Relaxed surfaces of CoNi2 (P-3m1)

Miller indices refer to the conventional cell with roughly a = 2.5 Å, c = 6.0 Å. A slab's termination, or an adsorbate's site, needn't be the most stable one. Unless it was free, the lattice is the bulk crystal's, which may come from another functional.

A (0001) slab (2 Co and 4 Ni atoms, net moment 6.4 μB), relaxed in RPBE:
6
Lattice="2.5074 0 0 -1.2537 2.1714 0 0 0 24.2849" pbc="T T F"
Ni 1.254 0.724 7.03
Co 0 0 9.046
Ni 0 1.448 11.099
Ni 1.254 0.724 13.186
Co 0 0 15.239
Ni 0 1.448 17.255

A (0001) slab with O added as an adsorbate (14 Co, 28 Ni and 1 O atoms, net moment 44.1 μB), relaxed in RPBE with the first 21 atoms held:
43
Lattice="-1.2537 6.5143 0 -6.2684 2.1714 0 0 0 24.2849" pbc="T T F"
Ni -1.254 0.724 5.78
Ni -5.015 2.895 5.78
Ni -2.507 2.895 5.78
Ni -6.268 5.067 5.78
Ni -3.761 5.067 5.78
Ni -1.254 5.067 5.78
Ni -5.015 7.238 5.78
Co 0 0 7.796
Co -3.761 2.171 7.796
Co -1.254 2.171 7.796
Co -5.015 4.343 7.796
Co -2.507 4.343 7.796
Co -6.268 6.514 7.796
Co -3.761 6.514 7.796
Ni -2.507 1.448 9.849
Ni -6.268 3.619 9.849
Ni -3.761 3.619 9.849
Ni -1.254 3.619 9.849
Ni -5.015 5.791 9.849
Ni -2.507 5.791 9.849
Ni -6.268 7.962 9.849
Ni -1.257 0.724 11.93
Ni -5.013 2.898 11.93
Ni -2.507 2.895 11.937
Ni -6.27 5.068 11.935
Ni -3.761 5.065 11.935
Ni -1.252 5.063 11.93
Ni -5.013 7.239 11.935
Co 0 0 13.934
Co -3.772 2.165 13.989
Co -1.243 2.165 13.989
Co -5.03 4.332 13.99
Co -2.507 4.356 13.989
Co -6.27 6.533 13.99
Co -3.744 6.506 13.99
Ni -2.542 1.458 15.973
Ni -3.735 3.644 15.973
Ni -1.245 3.584 15.973
Ni -5.015 5.791 15.977
Ni -6.275 3.649 16.08
Ni -2.53 5.77 16.08
Ni -6.239 7.953 16.08
O 0 0 17.215
